Relaxed structures: amorphous SiO2/HfO2 with an oxide layer of 75% Na and 25% Nb

Each slab has the added oxide between SiO2 below and HfO2 above. Learned potentials melted, quenched and relaxed it. DFT then relaxed only its middle, for up to 12 steps.

A slab (Hf24Na6Nb2O104Si24), relaxed in r2SCAN:
160
Lattice="10.5 0 0 0 10.5 0 0 0 29" pbc="T T F"
O 7.376 3.233 5.141
O 6.539 0.26 5.549
Si 7.037 1.801 5.926
O 9.09 5.178 6.041
O 6.461 5.6 6.095
Si 7.638 4.477 6.182
O 8.537 1.467 6.454
O 10.352 9.984 6.511
O 4.227 7.091 6.555
O 6.605 8.215 6.614
O 0.634 2.072 6.734
O 5.668 2.308 6.666
O 10.481 7.232 6.769
Si 6.073 9.755 6.766
Si 5.798 6.813 6.924
O 4.453 9.65 6.903
Si 9.944 0.983 7.04
O 2.06 8.692 7.036
O 3.15 3.108 7.131
O 0.946 4.693 7.143
Si 10.15 5.696 7.166
Si 0.469 8.68 7.286
Si 3.575 8.362 7.373
Si 1.544 3.213 7.472
O 7.687 3.846 7.68
Si 4.573 2.698 7.792
O 6.627 10.364 8.181
O 5.784 6.479 8.531
O 9.738 0.863 8.641
O 4.537 1.378 8.748
O 5.279 3.87 8.706
O 9.519 5.755 8.66
O 0.088 8.867 8.868
O 3.736 7.984 8.961
O 1.504 2.949 9.06
Si 6.876 3.673 9.064
Si 5.978 0.838 9.313
O 6.983 2.106 9.618
Si 4.985 7.206 9.722
Si 10.238 10.252 9.749
Si 9.203 4.924 10.034
O 7.584 4.649 10.136
O 9.755 3.363 10.193
Si 0.689 2.527 10.372
O 0.703 0.881 10.513
O 5.955 8.175 10.618
O 5.517 0.115 10.664
O 4.337 6.144 10.73
O 9.289 9.71 10.95
O 9.731 5.88 11.195
O 1.851 6.593 11.251
Si 5.208 9.284 11.593
Na 8.214 1.814 11.718
O 1.29 3.124 11.731
Si 3.354 6.848 11.831
O 3.769 8.477 11.823
Si 0.472 6.446 12.087
O 0.188 7.984 12.505
Si 9.658 9.276 12.541
O 5.62 9.903 13.011
Si 0.91 3.643 13.236
O 0.657 5.268 13.22
O 3.487 6.084 13.215
O 10.158 0.099 13.28
O 8.379 8.645 13.326
O 7.229 1.431 13.682
O 4.526 1.731 13.876
O 10.145 2.87 13.883
Si 5.827 0.688 14.033
O 2.222 3.24 14.108
Na 1.723 0.365 14.213
O 4.583 7.932 14.742
Si 3.625 2.724 14.828
Nb 9.024 1.464 14.949
Si 8.553 8.699 14.972
Hf 3.985 6.107 15.134
O 4.44 4.068 15.198
O 10.045 8.181 15.375
O 8.396 10.241 15.4
O 5.714 0.077 15.534
O 7.356 7.926 15.686
O 2.452 9.655 15.946
O 8.147 2.52 16.048
O 2.343 6.538 16.036
O 3.034 1.879 16.073
Hf 5.565 8.662 16.165
O 10.407 1.115 16.285
Na 0.937 3.175 16.349
Na 6.33 3.62 16.317
Hf 1.222 8.187 16.392
O 5.357 6.525 16.837
Hf 2.838 0.484 17.56
O 4.466 9.394 17.838
O 0.533 7.204 18.014
O 1.093 9.639 18.047
O 4.978 4.33 18.121
O 0.591 4.516 18.146
Na 6.23 0.543 18.19
Hf 10.033 0.537 18.246
O 7.915 4.643 18.203
O 8.32 10.014 18.169
Na 2.702 5.628 18.258
O 1.413 1.686 18.523
Nb 6.202 5.829 18.475
O 7.825 7.127 18.516
O 4.131 1.555 18.631
Hf 9.615 5.944 18.713
O 9.534 2.151 19.333
Hf 0.917 3.291 19.643
O 5.416 6.991 19.595
O 2.768 7.405 19.598
O 6.47 2.117 19.676
Hf 4.664 3.117 19.68
Hf 8.145 8.762 19.718
Hf 7.952 3.312 19.797
Hf 1.072 8.41 19.769
Hf 4.332 8.703 19.771
O 2.775 4.036 20.067
O 6.316 4.652 20.25
O 9.787 7.332 20.154
O 6.297 9.561 20.18
O 2.717 9.881 20.221
O 9.912 9.91 20.17
O 9.741 4.591 20.272
O 1.035 3.379 21.878
O 4.529 3.38 21.877
O 8.032 3.385 21.872
O 1.03 8.631 21.875
O 4.538 8.632 21.873
O 8.029 8.633 21.875
O 1.031 0.655 22.075
O 4.535 0.656 22.068
O 8.033 0.66 22.059
O 1.035 5.905 22.07
O 4.532 5.907 22.066
O 8.032 5.908 22.068
Hf 2.783 4.79 22.362
Hf 6.281 4.792 22.358
Hf 9.782 4.794 22.358
Hf 2.782 10.043 22.358
Hf 6.285 10.04 22.357
Hf 9.78 10.043 22.359
Hf 1.032 2.128 23.462
Hf 4.534 2.125 23.459
Hf 8.032 2.127 23.454
Hf 1.032 7.377 23.458
Hf 4.534 7.377 23.457
Hf 8.031 7.377 23.459
O 2.782 3.418 23.836
O 6.281 3.417 23.828
O 9.781 3.42 23.829
O 2.783 8.67 23.827
O 6.282 8.669 23.833
O 9.777 8.67 23.83
O 2.784 0.977 23.885
O 6.287 0.976 23.882
O 9.777 0.979 23.885
O 2.784 6.229 23.886
O 6.281 6.226 23.885
O 9.782 6.228 23.884

A slab (Hf24Na6Nb2O104Si24), relaxed in r2SCAN:
160
Lattice="10.5 0 0 0 10.5 0 0 0 29" pbc="T T F"
O 6.931 1.698 5.431
O 6.355 4.455 5.66
O 7.755 9.486 5.655
O 8.863 3.273 5.779
O 6.727 7.056 5.93
O 9.401 7.14 6.018
Si 7.271 3.165 6.074
Si 6.895 0.259 6.232
O 5.298 10.439 6.234
O 0.881 2.665 6.268
O 4.234 6.1 6.345
Si 8.002 7.991 6.316
Si 5.842 5.8 6.475
O 1.516 6.285 6.483
O 3.029 1.208 6.852
Si 10.006 3.238 6.917
O 3.01 3.944 6.875
Si 10.464 6.344 7.024
Si 2.876 5.554 7.068
Si 2.219 2.569 7.186
Si 4.367 0.51 7.438
O 10.113 4.796 7.363
O 7.133 3.147 7.687
O 7.339 0.576 7.791
O 8.03 8.326 7.901
O 6.109 5.636 8.062
O 9.803 2.257 8.235
O 5.075 1.674 8.34
O 10.271 7.116 8.448
O 4.183 9.731 8.4
Si 6.678 1.872 8.558
O 2.779 5.827 8.668
O 1.797 2.549 8.766
O 5.347 7.817 8.978
Si 8.895 7.682 9.106
Si 6.101 6.463 9.412
Si 0.328 2.567 9.508
O 7.686 6.756 9.781
Si 4.825 9.052 9.819
O 6.923 2.215 10.133
O 0.1 4.071 10.104
Na 3.505 1.901 10.225
Si 3.302 5.398 10.212
O 9.32 8.789 10.16
O 4.961 5.761 10.324
O 0.272 1.322 10.575
O 3.58 9.564 10.708
O 3.14 3.936 10.754
O 8.218 4.488 10.893
O 5.996 8.973 11.077
O 2.466 6.5 11.162
Si 9.761 4.913 11.255
Si 7.278 3.257 11.376
O 9.933 6.576 11.46
Si 9.592 8.222 11.645
Si 0.531 0.498 11.991
O 5.932 3.912 12.016
O 2.133 0.445 12.245
O 0.119 9.402 12.16
O 6.53 6.581 12.307
Si 3.352 9.83 12.299
Si 6.64 8.202 12.412
O 8.109 2.453 12.508
O 8.267 8.442 12.542
O 10.16 4.139 12.608
Si 2.784 6.738 12.749
Si 5.641 5.323 12.838
O 4.123 5.849 12.912
O 2.988 8.387 12.94
O 4.502 0.135 13.032
O 10.396 1.437 13.141
Na 3.783 2.797 13.275
Si 9.497 2.817 13.325
O 6.041 8.654 13.839
O 1.834 6.353 13.987
O 5.922 4.972 14.373
O 5.432 1.797 14.757
O 9.446 3.151 14.851
Nb 5.523 10.406 14.863
Na 2.142 8.679 15.045
Na 8.938 8.54 15.221
O 3.55 4.012 15.343
O 7.947 6.353 15.521
Hf 5.933 6.524 15.82
O 3.902 7.072 15.824
Na 0.237 1.549 15.916
Hf 2.523 5.587 15.853
O 0.381 9.765 15.915
O 4.126 9.861 15.875
O 6.973 9.982 15.98
Nb 5.415 3.368 16.055
O 7.233 3.446 16.12
Hf 8.82 4.673 16.245
O 0.461 5.046 16.308
O 5.453 5.101 17.026
O 1.985 7.77 17.429
O 5.875 7.842 17.364
O 5.168 2.235 17.461
O 1.904 2.426 17.541
O 9.539 3.065 17.609
O 9.148 8.369 17.697
Hf 3.968 8.723 17.718
Hf 0.552 9.3 17.749
O 2.567 5.206 17.945
Hf 7.239 9.195 18.019
Hf 0.822 4.014 18.064
O 8.411 5.51 18.071
O 2.531 10.114 18.307
O 7.708 0.522 18.632
O 5.338 10.044 18.608
O 0.08 0.46 18.769
Hf 2.102 1.363 19.157
Hf 5.746 1.46 19.201
Hf 9.114 1.865 19.164
Na 5.874 5.984 19.162
Hf 2.031 6.7 19.215
Hf 9.197 6.859 19.195
O 0.348 5.52 19.356
O 3.79 7.721 19.497
O 0.463 8.04 19.636
O 3.892 2.232 19.72
O 7.313 2.736 19.723
O 7.497 7.961 19.665
O 0.503 2.755 19.754
O 2.151 1.444 21.344
O 5.653 1.445 21.343
O 9.149 1.438 21.341
O 2.145 6.693 21.342
O 5.651 6.695 21.339
O 9.154 6.688 21.34
O 2.151 3.969 21.532
O 5.651 3.971 21.53
O 9.15 3.964 21.536
O 2.151 9.219 21.533
O 5.65 9.221 21.531
O 9.152 9.216 21.532
Hf 0.401 2.85 21.824
Hf 3.9 2.854 21.825
Hf 7.399 2.851 21.826
Hf 0.4 8.099 21.826
Hf 3.899 8.105 21.822
Hf 7.4 8.102 21.82
Hf 2.151 0.186 22.925
Hf 5.652 0.187 22.924
Hf 9.151 0.185 22.924
Hf 2.15 5.437 22.924
Hf 5.651 5.438 22.921
Hf 9.151 5.436 22.924
O 0.399 1.476 23.296
O 3.901 1.479 23.295
O 7.401 1.478 23.3
O 0.398 6.727 23.3
O 3.899 6.729 23.292
O 7.4 6.729 23.292
O 7.4 9.537 23.347
O 0.402 4.285 23.35
O 3.901 4.288 23.35
O 7.398 4.288 23.35
O 0.401 9.535 23.352
O 3.902 9.537 23.352

A slab (Hf24Na6Nb2O104Si24), relaxed in r2SCAN:
160
Lattice="10.5 0 0 0 10.5 0 0 0 29" pbc="T T F"
O 0.493 5.216 5.318
O 2.573 7.153 5.506
O 10.473 7.84 5.761
O 10.097 2.412 5.921
Si 1.056 6.641 5.943
O 5.292 7.533 6.025
O 3.752 9.564 6.058
O 7.954 8.522 6.171
Si 0.107 3.94 6.31
O 7.368 5.939 6.386
Si 3.743 7.962 6.358
O 5.491 1.182 6.524
Si 6.806 7.455 6.641
O 10.063 10.273 6.648
Si 9.496 8.738 6.713
O 2.925 1.389 6.797
Si 4.159 0.345 6.95
Si 9.605 1.288 7.03
O 1.523 3.655 7.014
O 8.011 1.134 7.058
O 6.892 3.44 7.178
O 9.396 4.462 7.248
Si 7.82 4.749 7.411
Si 6.64 1.864 7.455
O 1.114 6.364 7.535
Si 2.595 2.684 7.687
O 3.295 7.754 7.922
O 3.906 3.559 8.007
O 6.683 7.696 8.253
O 9.544 8.254 8.274
O 10.08 1.79 8.524
O 5.128 5.672 8.475
O 4.412 10.347 8.486
Si 2.109 6.927 8.667
O 7.615 5.301 8.929
O 6.284 1.548 9.021
Na 7.9 9.8 9.028
O 2.072 2.208 9.124
Si 4.027 4.717 9.128
Si 6.416 6.373 9.137
O 2.718 5.629 9.407
O 1.171 7.756 9.69
Si 5.337 0.372 9.754
Si 0.644 1.981 9.784
Si 10.069 7.97 9.84
O 6.327 9.875 10.439
O 0.89 0.606 10.538
O 4.461 4.021 10.508
O 5.989 6.721 10.62
O 9.657 9.331 10.641
O 9.316 6.849 10.727
O 4.308 1.028 10.834
O 0.306 3.21 10.783
Si 0.208 10.145 11.638
Si 3.977 4.091 12.058
O 2.384 4.398 12.09
Na 7.675 0.011 12.195
Si 0.796 3.933 12.189
Si 6.112 6.285 12.164
O 1.306 9.06 12.174
O 7.566 5.573 12.281
Si 9.073 6.258 12.28
Si 4.194 1.08 12.44
O 10.302 5.208 12.438
O 4.9 5.313 12.668
O 10.045 0.471 12.797
O 4.337 2.675 12.81
O 6.055 7.743 12.916
O 2.742 0.581 12.986
O 5.249 10.487 13.097
Si 2.244 9.53 13.419
O 0.697 2.995 13.461
O 8.95 7.3 13.51
O 3.543 8.56 13.501
Si 5.123 8.936 13.664
O 7.763 9.789 14.23
Hf 0.705 1.272 14.536
O 1.44 9.84 14.748
Nb 7.572 7.907 14.909
O 5.623 8.596 15.139
O 9.52 1.463 15.438
Na 0.689 4.29 15.543
O 6.712 1.608 15.688
Nb 7.993 0.44 15.831
O 7.156 6.323 15.795
O 1.773 2.172 15.919
Na 4.107 7.085 16.094
Na 3.892 3.55 16.245
O 2.462 5.419 16.353
O 8.104 8.753 16.441
O 5.527 4.272 17.701
O 8.252 0.342 17.752
O 0.46 0.318 17.922
O 0.576 3.967 17.897
Hf 6.872 5.749 17.871
O 5.684 7.518 17.905
O 3.006 7.665 17.916
O 5.713 10.483 17.912
Hf 1.609 2.092 17.955
Na 6.949 2.337 18.044
O 0.528 7.553 17.976
Hf 1.79 5.856 18.078
O 2.973 0.54 18.229
O 8.336 4.526 18.309
Hf 7.1 9.079 18.393
Hf 1.867 9.281 18.448
O 3.152 3.179 18.477
O 8.125 7.177 18.623
Hf 4.589 0.334 19.444
Hf 9.598 0.538 19.46
Hf 9.763 3.837 19.471
Hf 4.595 4.034 19.475
O 3.254 5.688 19.502
Hf 4.394 7.448 19.484
O 8.599 2.208 19.634
Hf 9.787 7.576 19.553
O 8.565 9.317 19.781
O 0.644 2.151 19.883
O 5.452 2.185 19.921
O 0.265 5.728 19.924
O 5.853 5.743 19.903
O 3.3 9.179 19.875
O 5.822 9.114 20.027
O 0.585 9.217 20.008
O 9.862 0.449 21.631
O 4.611 0.452 21.635
O 4.611 3.955 21.637
O 9.863 3.95 21.627
O 9.86 7.449 21.628
O 4.61 7.452 21.638
O 1.891 0.448 21.835
O 7.141 0.448 21.821
O 1.892 3.947 21.831
O 7.141 3.948 21.823
O 1.891 7.45 21.833
O 7.138 7.446 21.829
Hf 0.778 2.198 22.116
Hf 6.026 2.197 22.113
Hf 0.779 5.698 22.113
Hf 6.024 5.696 22.12
Hf 0.777 9.197 22.116
Hf 6.026 9.198 22.115
Hf 3.365 0.448 23.223
Hf 8.612 0.446 23.213
Hf 3.364 3.948 23.224
Hf 8.614 3.945 23.212
Hf 3.364 7.448 23.225
Hf 8.615 7.444 23.214
O 2.219 2.198 23.648
O 4.661 2.201 23.589
O 7.468 2.196 23.636
O 9.909 2.2 23.587
O 2.218 5.699 23.644
O 4.661 5.699 23.599
O 7.469 5.694 23.642
O 9.91 5.695 23.584
O 2.22 9.199 23.647
O 4.663 9.2 23.593
O 7.469 9.199 23.637
O 9.91 9.194 23.587

A slab (Hf24Na6Nb2O104Si24), relaxed in r2SCAN:
160
Lattice="10.5 0 0 0 10.5 0 0 0 28" pbc="T T F"
O 1.396 0.926 5.085
O 4.021 1.155 5.127
O 2.792 8.955 5.132
O 6.609 2.054 5.281
O 0.823 3.657 5.391
Si 2.76 0.124 5.545
O 9.337 1.757 5.532
O 4.261 6.503 5.582
O 4.731 3.863 5.655
Si 0.438 2.083 5.775
Si 5.057 2.26 5.813
O 1.676 6.366 5.98
Si 2.963 7.455 5.963
O 9.622 5.495 6.192
Si 7.914 2.068 6.286
Si 0.707 5.04 6.329
Si 5.08 5.308 6.38
O 6.716 5.609 6.393
O 8.079 3.522 6.99
Si 8.201 5.135 6.962
O 2.84 0.066 7.165
O 0.707 1.94 7.357
O 5.08 1.998 7.426
O 3.342 8.028 7.44
O 7.493 1.018 7.476
O 5.368 9.921 7.739
O 1.086 4.467 7.841
O 4.499 5.243 7.91
Si 3.788 9.513 7.933
Si 6.01 0.874 8.155
O 8.447 5.785 8.419
Si 0.792 3.009 8.56
O 2.465 3.165 9.072
Si 3.536 4.438 9.087
O 9.039 8.135 9.28
O 9.968 2.914 9.455
O 3.319 9.818 9.478
Si 9.157 6.548 9.648
O 6.11 1.173 9.706
O 2.788 5.69 9.828
O 0.852 9.044 9.909
O 1.124 1.102 10.077
O 0.205 6.23 10.121
O 9.301 0.184 10.25
O 4.653 3.934 10.185
Si 9.791 9.156 10.29
Si 1.933 10.213 10.277
Si 9.862 1.711 10.601
Si 1.632 6.022 10.915
O 8.256 6.32 10.992
Si 6.749 1.381 11.176
O 8.214 2.088 11.212
Na 5.141 6.531 11.486
Si 4.449 3.366 11.701
O 2.315 7.251 11.753
O 9.488 8.576 11.808
O 6.654 10.4 11.844
O 0.112 2.455 11.878
O 2.274 9.939 11.868
O 5.666 2.321 11.999
O 2.984 2.674 11.956
O 1.378 4.766 11.963
Si 8.515 7.328 12.304
Si 1.485 3.172 12.379
O 4.529 8.706 12.444
O 6.988 7.916 12.56
Si 2.855 8.584 12.628
O 4.556 4.644 12.694
Na 8.812 4.247 12.844
Si 6.049 9.236 12.821
O 9.094 6.481 13.488
Na 0.476 9.856 13.795
O 1.326 2.821 13.959
O 2.282 8.501 14.09
O 9.629 1.332 14.323
O 6.268 9.857 14.294
O 5.239 6.692 14.609
Nb 4.493 5.091 14.653
Na 0.931 6.493 14.68
Si 0.013 2.578 14.903
O 9.541 3.857 15.044
Hf 8.097 0.231 15.089
Na 4.784 1.209 15.139
O 5.778 3.835 15.138
O 2.662 4.767 15.12
Na 7.538 6.878 15.077
O 9.144 9.116 15.094
O 0.644 2.477 16.442
O 6.626 0.391 16.571
O 9.035 0.54 16.812
O 4.125 2.672 16.873
O 7.646 2.769 16.914
O 4.312 5.209 16.891
O 7.677 5.347 16.928
O 0.887 7.805 16.851
O 4.034 7.942 16.943
O 0.966 10.241 16.896
O 3.935 10.386 16.933
Hf 2.434 3.934 17.041
O 0.629 5.049 17.003
O 7.609 8.271 17.043
Hf 9.281 3.981 17.149
Hf 9.651 9.055 17.117
Hf 5.933 3.816 17.238
Hf 5.748 9.146 17.261
Nb 2.439 9.018 17.428
Hf 0.516 1.21 18.326
Hf 7.665 1.224 18.314
Hf 4.077 1.305 18.429
O 2.24 2.33 18.477
Hf 0.663 6.421 18.464
Hf 4.202 6.474 18.468
Hf 7.664 6.634 18.483
O 9.464 2.457 18.59
O 9.494 7.602 18.567
O 5.878 2.325 18.656
O 5.855 7.632 18.695
O 2.49 5.087 18.792
O 2.411 7.66 18.815
O 5.917 5.107 18.895
O 9.386 5.147 18.897
O 2.436 10.271 18.928
O 5.884 10.293 18.895
O 9.476 10.256 18.936
O 0.661 0.978 20.554
O 4.171 0.978 20.556
O 7.66 0.978 20.557
O 0.665 6.229 20.554
O 4.169 6.227 20.555
O 7.663 6.228 20.555
O 0.665 3.698 20.743
O 4.167 3.697 20.745
O 7.669 3.698 20.747
O 0.661 8.949 20.757
O 4.165 8.948 20.754
O 7.659 8.947 20.756
Hf 2.417 4.812 21.032
Hf 5.918 4.815 21.032
Hf 9.417 4.813 21.034
Hf 2.413 10.06 21.038
Hf 5.913 10.065 21.044
Hf 9.409 10.061 21.041
Hf 0.663 2.225 22.137
Hf 4.165 2.226 22.139
Hf 7.665 2.227 22.141
Hf 0.662 7.472 22.144
Hf 4.163 7.473 22.143
Hf 7.66 7.472 22.145
O 2.413 0.926 22.51
O 5.914 0.93 22.52
O 9.41 0.927 22.513
O 2.413 6.173 22.51
O 5.914 6.175 22.514
O 9.414 6.175 22.512
O 2.414 3.368 22.557
O 5.916 3.372 22.558
O 9.418 3.37 22.563
O 2.413 8.616 22.566
O 5.91 8.619 22.573
O 9.409 8.616 22.568

A slab (Hf24Na6Nb2O104Si24), relaxed in r2SCAN:
160
Lattice="10.5 0 0 0 10.5 0 0 0 29" pbc="T T F"
O 1.267 0.123 5.484
O 0.49 7.967 5.588
O 6.557 0.323 5.678
O 2.345 2.781 5.656
O 9.202 10.196 5.724
O 3.813 0.568 5.796
O 9.549 5.747 5.976
Si 2.338 1.19 6.113
O 1.743 5.409 6.141
O 5.148 8.707 6.085
Si 0.176 9.542 6.056
O 7.135 4.186 6.302
Si 5.132 10.328 6.341
O 4.388 4.452 6.369
Si 0.481 6.482 6.374
O 7.004 6.656 6.397
Si 2.765 4.144 6.511
Si 7.849 10.387 6.609
Si 8.097 5.47 6.677
Si 6.256 7.944 7.016
Si 5.749 4.013 7.192
O 7.51 8.94 7.28
O 1.971 1.234 7.697
O 5.652 2.505 7.746
O 0.181 9.492 7.67
O 7.8 0.941 7.87
O 0.517 6.892 7.948
O 5.297 0.058 7.967
O 2.685 3.723 8.081
O 8.501 5.274 8.253
O 5.387 7.601 8.347
Si 6.307 1.23 8.518
O 5.978 4.854 8.583
Si 0.326 8.301 8.738
Si 2.272 2.344 8.826
Si 7.335 5.133 9.434
O 1.825 8.421 9.409
O 0.955 2.637 9.696
Na 2.285 5.741 9.747
O 3.528 2.087 9.797
Si 5.56 7.506 9.939
O 9.785 8.222 9.983
O 6.406 1.234 10.102
O 6.679 6.354 10.304
O 7.959 3.993 10.351
O 3.989 7.466 10.441
O 6.201 8.796 10.63
O 3.441 10.198 10.578
Si 2.85 8.689 10.657
Si 3.42 1.204 11.167
Si 0.903 2.848 11.321
O 1.387 4.395 11.601
Si 6.342 1.197 11.734
Si 9.757 8.037 11.658
O 9.87 2.674 11.755
Si 8.426 3.509 11.85
O 2.032 1.758 11.876
O 0.13 6.658 11.956
O 4.742 1.414 12.083
O 2.172 8.562 12.051
O 7.314 2.356 12.245
O 8.185 7.938 12.153
Si 6.741 8.726 12.177
O 10.307 9.297 12.476
O 6.846 10.336 12.462
Si 1.15 5.609 12.73
O 8.421 4.599 12.951
O 2.695 6.155 12.967
O 5.712 8.033 13.201
Nb 1.286 9.184 13.812
O 0.636 5.029 14.112
Na 7.582 6.277 14.12
Nb 3.878 7.119 14.14
O 3.31 8.911 14.258
Na 7.752 3.017 14.447
Na 5.127 10.209 14.461
O 1.082 0.229 14.635
O 5.311 5.843 14.667
O 0.706 7.75 14.799
O 6.212 1.536 14.94
Na 0.411 2.065 15.804
Hf 0.155 5.946 15.842
O 3.159 6.831 15.767
O 4.633 3.518 15.999
O 7.013 4.403 16.035
Si 5.486 4.923 16.007
Si 5.41 2.043 16.186
O 8.956 6.865 16.182
O 9.748 4.219 16.332
O 4.174 1.116 16.658
O 4.957 5.758 17.318
O 6.503 2.123 17.508
O 1.437 5.816 17.476
O 9.254 1.881 17.629
Na 2.943 3.703 17.626
Hf 8.272 3.758 17.605
O 1.634 1.758 17.713
O 1.786 8.945 17.726
O 4.254 8.956 17.671
O 6.997 9.115 17.74
O 9.542 9.181 17.79
Hf 3.133 7.303 17.891
Hf 2.979 0.162 17.979
Hf 8.298 7.488 17.968
Hf 8.355 0.222 18.248
O 7.563 5.583 18.209
O 9.803 3.945 19.055
Hf 0.401 2.104 19.223
O 4.591 3.816 19.193
O 9.848 7.125 19.222
Hf 5.614 9.012 19.241
O 4.5 0.413 19.323
Hf 0.601 5.461 19.343
Hf 5.821 5.492 19.262
Hf 0.472 9.007 19.268
Hf 5.607 2.17 19.397
O 4.538 7.153 19.391
O 9.812 0.325 19.624
O 1.833 0.17 19.743
O 7.107 3.614 19.712
O 1.881 7.242 19.694
O 7.03 7.446 19.741
O 7.03 0.321 19.752
O 1.729 3.765 19.753
O 0.668 2.023 21.398
O 5.915 2.029 21.403
O 0.66 5.527 21.401
O 5.912 5.523 21.388
O 0.661 9.017 21.403
O 5.915 9.018 21.396
O 3.192 2.021 21.596
O 8.441 2.025 21.591
O 3.186 5.522 21.59
O 8.439 5.525 21.6
O 3.189 9.021 21.591
O 8.44 9.026 21.604
Hf 2.077 0.271 21.882
Hf 7.328 0.275 21.887
Hf 2.076 3.772 21.881
Hf 7.325 3.775 21.881
Hf 2.071 7.272 21.885
Hf 7.327 7.274 21.881
Hf 4.661 2.022 22.986
Hf 9.912 2.025 22.98
Hf 4.662 5.522 22.973
Hf 9.91 5.524 22.989
Hf 4.661 9.019 22.979
Hf 9.913 9.023 22.99
O 5.954 7.269 23.349
O 0.706 0.274 23.353
O 3.514 0.27 23.41
O 5.954 0.272 23.354
O 8.765 0.281 23.415
O 0.705 3.775 23.353
O 3.514 3.773 23.407
O 5.955 3.779 23.354
O 8.763 3.773 23.41
O 0.704 7.274 23.363
O 3.514 7.272 23.406
O 8.762 7.275 23.415

A slab (Hf24Na6Nb2O104Si24), relaxed in r2SCAN:
160
Lattice="10.5 0 0 0 10.5 0 0 0 29" pbc="T T F"
O 7.506 3.908 5.285
O 5.923 6.235 5.475
O 10.264 2.8 5.563
Si 6.281 4.722 6.046
Si 8.931 3.667 6.071
O 4.933 3.802 6.118
O 3.517 6.931 6.104
O 5.306 8.948 6.117
O 1.143 0.468 6.193
O 2.437 2.69 6.199
Si 5.055 7.336 6.341
O 4.754 1.205 6.411
O 9.44 5.187 6.381
Si 0.943 2.064 6.478
O 1.452 8.335 6.599
Si 3.985 2.627 6.748
O 1.377 5.684 6.924
Si 2.263 7.018 7.107
Si 4.836 10.209 7.075
Si 1.723 9.815 7.178
O 8.547 2.899 7.454
O 6.855 5.044 7.536
O 3.308 9.922 7.503
Si 10.419 5.594 7.603
O 5.298 7.05 7.928
O 0.447 2.175 8.048
O 3.798 2.827 8.352
O 10.167 6.987 8.379
O 5.816 10.239 8.381
Si 6.586 6.3 8.52
Si 9.658 3 8.633
O 7.691 7.498 8.585
O 1.031 9.946 8.599
O 2.628 7.058 8.688
O 10.247 4.505 8.785
Si 9.076 7.454 9.533
Si 3.877 2.516 9.937
Si 5.273 10.152 9.914
O 8.934 2.617 9.991
O 6.145 5.785 9.978
O 9.617 8.95 10.012
O 4.046 9.088 10.002
Si 3.069 7.795 10.056
Si 0.647 9.468 10.102
O 4.839 1.215 10.223
O 4.302 3.975 10.46
O 2.462 2.195 10.7
O 1.648 8.295 10.661
O 9 6.499 10.784
Si 4.856 5.428 10.873
O 3.744 6.6 10.908
O 6.421 9.581 10.922
O 0.886 0.18 11.181
Na 0.077 5.044 11.296
Si 8.374 2.471 11.493
O 7.981 0.946 11.686
Si 2.012 1.13 11.862
O 7.181 3.454 11.93
Si 7.154 10.186 12.249
O 3.364 0.447 12.447
O 9.659 2.885 12.392
O 5.346 5.237 12.39
O 4.871 2.599 12.834
Si 5.951 3.832 12.944
Na 8.274 6.873 12.885
O 8.16 9.216 13.114
O 5.951 0.19 13.204
O 1.342 1.872 13.186
Si 4.588 1.048 13.387
Si 10.272 2.061 13.664
O 9.562 0.662 13.927
Na 3.192 3.275 14.345
O 6.281 4.197 14.445
O 2.122 5.202 14.414
Si 8.964 9.771 14.55
O 9.176 5.716 14.67
O 4.195 1.16 14.898
O 10.007 2.933 14.966
O 10.19 9.003 15.249
O 7.753 9.887 15.596
O 4.249 6.546 15.78
Nb 9.417 4.523 15.913
Na 6.196 0.992 16.127
Hf 5.859 5.411 16.058
Nb 2.571 5.683 16.055
O 6.823 7.097 16.317
Na 2.687 1.154 16.37
O 7.662 3.94 16.534
O 3.974 4.042 16.459
O 0.763 4.41 16.584
O 1.761 7.321 16.555
Hf 0.412 8.694 17.221
Na 4.034 8.651 17.153
Hf 7.583 8.693 17.299
O 9.311 7.453 17.506
O 1.904 10.068 17.73
O 5.999 9.801 17.842
O 9.347 9.932 17.912
O 9.306 4.995 18.037
O 4.115 1.513 18.148
O 5.814 5.062 18.061
O 2.448 5.183 18.195
O 7.545 1.565 18.263
Hf 4.067 3.584 18.458
Hf 7.62 3.568 18.556
Hf 0.644 3.951 18.565
O 2.105 2.645 18.968
O 9.626 2.685 19.023
O 4.121 7.467 19.165
O 7.409 7.547 19.201
O 0.706 7.643 19.173
Hf 5.809 0.765 19.299
O 5.803 2.893 19.328
Hf 9.275 6.576 19.346
Hf 2.408 0.645 19.379
Hf 9.181 0.714 19.42
Hf 5.774 6.415 19.606
Hf 2.386 6.597 19.618
O 0.559 0.09 20.045
O 7.624 5.08 20.03
O 4.085 5.016 20.082
O 0.544 5.234 20.053
O 4.08 10.321 20.082
O 7.522 10.35 20.124
O 2.314 1.085 21.696
O 5.815 1.089 21.696
O 9.316 1.084 21.697
O 2.313 6.333 21.68
O 5.811 6.337 21.679
O 9.317 6.333 21.683
O 2.314 3.803 21.88
O 5.816 3.808 21.883
O 9.318 3.804 21.878
O 2.314 9.058 21.887
O 5.816 9.062 21.89
O 9.314 9.058 21.887
Hf 0.567 4.92 22.162
Hf 4.064 4.919 22.161
Hf 7.568 4.92 22.159
Hf 0.565 10.172 22.178
Hf 4.065 10.172 22.178
Hf 7.566 10.174 22.18
Hf 2.315 2.335 23.278
Hf 5.816 2.337 23.277
Hf 9.317 2.338 23.277
Hf 2.313 7.579 23.269
Hf 5.814 7.58 23.269
Hf 9.314 7.581 23.27
O 0.568 6.284 23.638
O 4.063 6.283 23.637
O 7.563 6.285 23.633
O 0.568 1.038 23.654
O 4.066 1.038 23.653
O 7.566 1.04 23.655
O 0.565 3.482 23.696
O 4.064 3.481 23.694
O 7.568 3.482 23.692
O 0.563 8.726 23.7
O 4.063 8.724 23.698
O 7.565 8.726 23.702
